Relaxed structures from a DFT study of the reaction CO2* → CO* + O* on Si-terminated tetragonal MoSi2(112) precovered with 7.3 O per nm²

They can include metastable forms and reference structures, such as a clean host or a free molecule. Learned potentials proposed many of the starting structures, and made any amorphous part.

A slab (Mo24O9Si60), relaxed in rev-vdW-DF2 with the first 48 atoms held:
93
Lattice="12.8556 0 0 -3.222 9.6417 0 0 0 25" pbc="T T F"
Si 3.178 3.18 6
Si 9.606 3.18 6
Si -0.039 6.394 6
Si 6.389 6.394 6
Si 3.172 9.608 6
Si 9.6 9.608 6
Si 5.609 2.397 6.673
Si 12.036 2.397 6.673
Si 2.392 5.611 6.673
Si 8.82 5.611 6.673
Si -0.825 8.825 6.673
Si 5.603 8.825 6.673
Mo 1.581 1.583 7.321
Mo 8.009 1.583 7.321
Mo 4.793 4.797 7.321
Mo 11.22 4.797 7.321
Mo 1.576 8.011 7.321
Mo 8.004 8.011 7.321
Si 3.982 0.769 7.968
Si 10.41 0.769 7.968
Si 0.765 3.983 7.968
Si 7.193 3.983 7.968
Si 3.977 7.197 7.968
Si 10.404 7.197 7.968
Si 3.196 3.199 8.641
Si 9.624 3.199 8.641
Si -0.02 6.413 8.641
Si 6.407 6.413 8.641
Si 3.191 9.627 8.641
Si 9.619 9.627 8.641
Mo 5.597 2.385 9.289
Mo 12.024 2.385 9.289
Mo 2.38 5.599 9.289
Mo 8.808 5.599 9.289
Mo -0.836 8.813 9.289
Mo 5.591 8.813 9.289
Si 1.57 1.571 9.937
Si 7.997 1.571 9.937
Si 4.781 4.785 9.937
Si 11.209 4.785 9.937
Si 1.564 7.999 9.937
Si 7.992 7.999 9.937
Si 4 0.787 10.609
Si 10.428 0.787 10.609
Si 0.784 4.001 10.609
Si 7.212 4.001 10.609
Si 3.995 7.215 10.609
Si 10.423 7.215 10.609
Mo -0.043 6.41 11.244
Mo 6.389 6.405 11.227
Mo 3.202 9.622 11.225
Mo 9.604 9.609 11.214
Mo 3.175 3.212 11.278
Mo 9.642 3.184 11.34
Si 2.352 5.611 11.86
Si 8.765 5.647 11.915
Si 5.603 8.774 11.872
Si 12.068 2.305 11.956
Si 5.65 2.359 11.957
Si -0.848 8.78 12.127
Si 1.695 1.557 12.508
Si -1.593 4.833 12.495
Si 1.638 8.152 12.53
Si 8.032 1.598 12.611
Si 7.981 8.025 12.613
Si 4.729 4.809 12.666
Mo 7.185 4.043 13.13
Mo 3.981 7.197 13.125
Mo 10.405 0.711 13.177
Mo 4.077 0.823 13.209
Mo 0.76 4.067 13.249
Mo 10.362 7.187 13.155
Si 9.497 3.099 13.842
Si 6.257 6.356 13.816
Si 3.018 3.096 13.904
Si 2.03 6.127 14.263
Si 5.116 9.118 14.323
Si -0.494 2.313 14.476
Si 5.363 2.905 14.47
Si -0.601 5.973 14.499
Si -2.351 9.059 14.696
O 10.654 2.29 14.81
O 8.922 4.301 14.902
Si 9.875 5.702 14.948
O -0.114 0.743 14.985
O 0.585 7.105 15.144
Si 0.4 8.888 15.194
O 7.284 0.204 15.394
Si 5.687 0.647 15.399
O -1.595 5.392 15.813
O -1.137 9.108 15.824
O 5.673 2.216 15.979
O 1.562 9.252 16.334
